Relaxed surfaces of SiO2 (I4/mmm)

Miller indices refer to the conventional cell with roughly a = 14.0 Å, c = 10.1 Å. A slab's termination, or an adsorbate's site, needn't be the most stable one. Unless it was free, the lattice is the bulk crystal's, which may come from another functional.

A (001) slab with O2 beyond the crystal's formula (66 O and 32 Si atoms), relaxed in r2SCAN:
98
Lattice="13.9831 0 0 0 13.9831 0 0 0 23.659" pbc="T T F"
O 2.89 1.997 7.314
O 2.367 3.372 7.467
O 11.406 2.531 7.895
O 2.554 11.378 8.032
O 11.478 11.531 8.026
O 13.905 3.328 8.742
O 3.264 13.91 8.847
Si 3.318 1.52 8.853
Si 1.511 3.474 8.899
O 10.809 0.045 8.962
Si 12.329 3.329 9.023
O 0.007 10.835 8.962
Si 10.71 1.639 9.112
Si 1.588 10.738 9.222
Si 12.402 10.779 9.183
Si 3.282 12.347 9.165
Si 10.746 12.444 9.205
O 11.86 4.848 9.305
O 4.76 2.04 9.355
O 9.175 2.071 9.394
O 11.959 9.246 9.443
O 1.895 4.902 9.538
O 4.8 11.932 9.521
O 9.217 12.016 9.521
O 2.002 9.223 9.6
O 2.146 2.231 9.742
O 6.934 3.473 9.728
O 10.491 7.046 9.709
O 3.436 7.02 9.834
O 7.013 10.566 9.848
O 4.536 4.62 9.91
O 9.265 4.694 9.867
O 9.354 9.402 9.948
O 4.648 9.341 10.015
O 11.762 2.311 10.21
Si 5.398 3.275 10.191
Si 8.476 3.312 10.18
Si 10.641 5.502 10.154
Si 10.707 8.56 10.219
Si 3.218 5.487 10.282
Si 3.276 8.541 10.345
Si 5.478 10.698 10.323
Si 8.548 10.758 10.306
O 2.203 11.827 10.315
O 11.79 11.811 10.34
O 10.992 5.422 11.727
O 5.357 2.927 11.768
O 8.545 2.977 11.756
O 11.042 8.565 11.794
O 2.941 5.418 11.865
O 2.991 8.561 11.932
O 5.438 11.006 11.903
O 8.626 11.056 11.891
O 2.194 2.172 13.319
O 11.78 2.156 13.344
Si 8.505 3.285 13.336
Si 10.707 5.443 13.314
Si 5.435 3.225 13.353
Si 3.276 5.423 13.44
Si 10.765 8.496 13.377
O 2.221 11.672 13.449
Si 3.342 8.481 13.505
Si 5.507 10.671 13.479
Si 8.585 10.708 13.468
O 9.335 4.642 13.644
O 4.629 4.581 13.711
O 9.447 9.363 13.749
O 6.97 3.417 13.811
O 10.547 6.963 13.825
O 4.718 9.29 13.792
O 3.492 6.937 13.949
O 7.049 10.51 13.931
O 11.837 11.752 13.917
O 4.766 1.967 14.138
O 9.183 2.051 14.138
O 11.981 4.76 14.059
O 12.088 9.081 14.121
O 2.024 4.737 14.216
O 4.808 11.913 14.265
O 9.223 11.943 14.304
Si 12.395 3.245 14.437
O 2.123 9.135 14.354
Si 3.237 1.539 14.454
Si 10.701 1.636 14.494
Si 1.581 3.204 14.476
Si 3.274 12.344 14.547
Si 1.654 10.654 14.636
O 13.976 3.148 14.697
O 3.174 13.938 14.697
O 10.719 0.073 14.812
Si 12.472 10.509 14.76
Si 10.665 12.463 14.806
O 0.078 10.655 14.917
O 2.505 2.452 15.633
O 11.429 2.605 15.627
O 2.577 11.452 15.764
O 11.616 10.611 16.192
O 11.093 11.986 16.345

A (001) slab (96 O and 48 Si atoms), relaxed in r2SCAN:
144
Lattice="13.9831 0 0 0 13.9831 0 0 0 28.6285" pbc="T T F"
O 0.12 3.817 8.117
O 11.525 11.425 8.075
O 2.196 2.345 8.197
O 2.443 11.59 8.18
O 11.893 2.349 8.841
O 10.771 13.921 8.924
Si 10.644 1.482 9.089
Si 12.965 3.63 9.204
O 0.014 10.847 9.167
Si 10.707 12.304 9.196
O 3.144 0.06 9.284
Si 3.161 1.683 9.333
O 4.748 2.122 9.31
Si 1.377 3.328 9.334
Si 12.421 10.723 9.303
Si 1.615 10.763 9.346
O 9.166 11.939 9.429
Si 3.229 12.464 9.362
O 9.248 2.073 9.459
O 2.072 4.826 9.478
O 11.928 4.831 9.517
O 2.038 9.22 9.546
O 4.773 11.986 9.502
O 11.963 9.203 9.579
O 6.989 3.42 9.8
O 6.972 10.545 9.803
O 3.473 7.006 9.901
O 10.513 7.011 9.927
O 9.335 4.658 9.973
O 4.641 9.365 10.009
O 9.341 9.362 10.007
O 4.693 4.694 10.1
Si 5.412 3.257 10.246
Si 8.496 3.324 10.298
Si 3.262 5.451 10.335
Si 10.705 5.466 10.338
Si 3.285 8.533 10.344
Si 5.438 10.739 10.293
Si 8.491 10.713 10.283
O 13.963 3.139 10.371
Si 10.698 8.549 10.365
O 11.705 11.776 10.397
O 2.403 2.461 10.53
O 2.269 11.734 10.523
O 5.424 2.773 11.789
O 8.666 2.88 11.829
O 8.578 11.11 11.839
O 10.991 5.318 11.919
O 2.896 5.418 11.913
O 2.972 8.645 11.925
O 11.015 8.65 11.94
O 5.426 11.102 11.86
Si 5.437 3.136 13.36
Si 8.51 3.166 13.425
Si 3.403 5.48 13.435
Si 5.46 10.813 13.443
Si 8.508 10.817 13.427
Si 10.561 5.47 13.47
Si 3.42 8.497 13.468
Si 10.563 8.509 13.483
O 4.679 4.521 13.65
O 6.976 3.317 13.82
O 9.294 4.528 13.786
O 3.854 6.987 13.795
O 10.136 6.987 13.785
O 4.681 9.45 13.784
O 9.298 9.456 13.777
O 6.993 10.648 13.91
O 4.786 1.934 14.2
O 9.175 1.929 14.213
O 4.816 12.059 14.225
O 9.18 12.064 14.194
O 2.206 5.057 14.428
O 11.799 5.063 14.415
O 2.175 8.915 14.403
O 11.795 8.911 14.434
O 13.981 10.327 14.718
O 3.138 0.005 14.834
O 10.838 0.004 14.844
O 11.681 2.464 14.842
O 0.016 3.675 14.808
O 2.31 11.525 14.844
O 11.677 11.519 14.852
O 2.313 2.47 14.979
Si 10.412 12.465 15.145
Si 3.589 1.512 15.193
Si 10.413 1.522 15.159
Si 12.465 3.826 15.203
Si 1.531 10.161 15.186
Si 12.467 10.158 15.202
Si 3.571 12.478 15.16
Si 1.554 3.855 15.269
O 4.095 1.573 16.715
O 9.983 1.674 16.709
O 4.02 12.329 16.703
O 9.959 12.325 16.688
O 12.309 4.112 16.8
O 1.567 4.219 16.84
O 1.566 9.873 16.768
O 12.397 9.865 16.789
O 4.589 4.531 18.099
O 4.722 9.24 18.105
O 9.269 9.198 18.231
Si 3.73 1.541 18.294
Si 10.27 1.526 18.29
Si 12.479 3.667 18.331
O 7.012 3.853 18.258
Si 1.554 10.235 18.335
Si 12.484 10.262 18.345
Si 3.706 12.441 18.284
Si 10.276 12.425 18.264
Si 1.58 3.734 18.383
O 2.299 2.297 18.529
O 2.351 11.609 18.619
O 11.633 11.613 18.621
O 11.639 2.334 18.655
O 3.519 13.968 18.728
O 10.461 13.964 18.702
O 0.003 3.572 18.829
O 0.02 10.429 18.825
O 9.011 11.772 19.05
O 9.046 2.161 19.112
O 2.219 8.988 19.126
O 4.954 11.755 19.083
O 4.92 2.166 19.15
O 11.726 4.919 19.17
O 11.808 9.036 19.2
Si 5.615 3.663 19.295
O 2.244 4.87 19.319
Si 3.83 5.308 19.296
O 3.848 6.932 19.345
Si 3.762 8.511 19.266
Si 5.377 10.212 19.282
Si 8.554 10.252 19.326
Si 8.01 3.362 19.425
Si 10.268 8.671 19.433
Si 10.33 5.509 19.539
O 6.978 10.128 19.462
O 10.203 7.053 19.704
O 9.082 4.643 19.787
O 4.795 4.647 20.431
O 4.548 9.384 20.449
O 6.872 3.174 20.512
O 9.45 9.55 20.553

A (001) slab with Si beyond the crystal's formula (94 O and 48 Si atoms), relaxed in r2SCAN:
142
Lattice="13.9831 0 0 0 13.9831 0 0 0 28.6285" pbc="T T F"
O 10.5 0 8.103
O 3.52 0 8.176
O 0.021 3.539 8.19
O 0.021 10.445 8.19
Si 10.489 1.618 8.493
Si 10.489 12.365 8.493
O 2.106 2.094 9.246
O 11.868 2.128 9.237
O 2.106 11.889 9.246
O 11.868 11.855 9.237
Si 3.422 1.172 9.345
Si 3.422 12.811 9.346
O 4.726 2.114 9.436
Si 1.185 3.41 9.361
Si 12.826 3.43 9.355
Si 1.185 10.573 9.361
Si 12.826 10.553 9.355
O 4.725 11.869 9.436
O 9.23 2.02 9.455
O 2.124 4.713 9.478
O 11.916 4.759 9.47
O 11.916 9.224 9.47
O 2.124 9.27 9.478
O 9.23 11.963 9.455
O 7.001 3.401 9.862
O 3.415 6.991 9.873
O 10.539 6.992 9.877
O 7.001 10.582 9.862
O 9.327 4.637 9.993
O 4.714 4.699 10.03
O 4.714 9.284 10.03
O 9.327 9.346 9.993
Si 8.552 3.24 10.286
Si 5.452 3.279 10.294
Si 3.302 5.443 10.313
Si 10.703 5.439 10.3
Si 3.302 8.54 10.313
Si 10.703 8.544 10.3
Si 5.452 10.704 10.294
Si 8.552 10.744 10.286
O 3.327 0 10.52
O 0.009 3.291 10.529
O 0.009 10.692 10.529
O 5.324 2.879 11.852
O 8.662 2.869 11.852
O 2.928 5.326 11.879
O 11.063 5.323 11.869
O 2.928 8.657 11.879
O 11.063 8.66 11.87
O 5.324 11.103 11.852
O 8.662 11.114 11.852
Si 5.459 3.233 13.422
Si 8.526 3.232 13.418
Si 3.324 5.466 13.439
Si 10.663 5.464 13.427
Si 3.324 8.517 13.439
Si 10.663 8.519 13.427
Si 5.459 10.75 13.422
Si 8.526 10.751 13.418
O 6.993 3.515 13.792
O 4.612 4.558 13.77
O 9.372 4.561 13.756
O 3.694 6.992 13.775
O 10.297 6.992 13.765
O 4.612 9.425 13.77
O 9.372 9.422 13.756
O 6.993 10.468 13.792
O 4.917 1.989 14.288
O 9.069 1.993 14.291
O 2.074 5.002 14.341
O 11.906 4.998 14.337
O 2.074 8.981 14.341
O 11.906 8.985 14.337
O 4.917 11.994 14.288
O 9.069 11.99 14.291
O 13.981 3.476 14.836
O 13.981 10.507 14.836
O 3.297 0 14.853
O 10.678 0 14.863
O 2.38 2.433 14.859
O 11.603 2.43 14.872
O 2.38 11.55 14.859
O 11.603 11.553 14.872
Si 3.667 1.525 15.189
Si 10.312 1.527 15.201
Si 1.533 3.759 15.206
Si 12.448 3.759 15.21
Si 1.533 10.225 15.206
Si 12.448 10.224 15.21
Si 3.667 12.458 15.189
Si 10.312 12.456 15.201
O 4.064 1.665 16.749
O 4.063 12.318 16.749
O 9.911 1.668 16.759
O 1.668 4.112 16.776
O 12.313 4.122 16.777
O 1.668 9.871 16.776
O 12.313 9.861 16.777
O 9.911 12.315 16.759
O 6.983 3.701 18.099
O 3.664 6.991 18.109
O 6.983 10.283 18.099
Si 3.69 1.549 18.315
Si 10.271 1.552 18.328
Si 1.539 3.712 18.335
Si 12.422 3.752 18.342
Si 12.422 10.231 18.342
Si 1.539 10.271 18.335
Si 3.69 12.434 18.315
Si 10.271 12.431 18.328
O 2.277 2.293 18.598
O 11.648 2.355 18.635
O 11.648 11.628 18.635
O 2.277 11.691 18.598
O 3.577 0 18.755
O 10.436 0 18.752
O 13.973 3.591 18.766
O 13.973 10.392 18.766
O 9.059 2.232 19.159
O 4.867 2.279 19.15
O 2.266 4.878 19.192
O 11.745 4.971 19.173
O 11.745 9.012 19.173
O 2.266 9.106 19.192
O 4.867 11.704 19.15
O 9.059 11.751 19.159
Si 5.806 3.582 19.268
Si 8.149 3.561 19.274
Si 3.569 5.82 19.283
Si 3.569 8.163 19.283
Si 5.806 10.401 19.267
Si 8.149 10.422 19.273
O 4.885 4.898 19.383
O 9.107 4.863 19.391
O 4.885 9.085 19.382
O 9.107 9.12 19.391
Si 10.486 5.374 20.136
Si 10.486 8.609 20.136
O 6.971 3.453 20.438
O 6.971 10.53 20.438
O 3.471 6.992 20.452
O 10.475 6.992 20.526
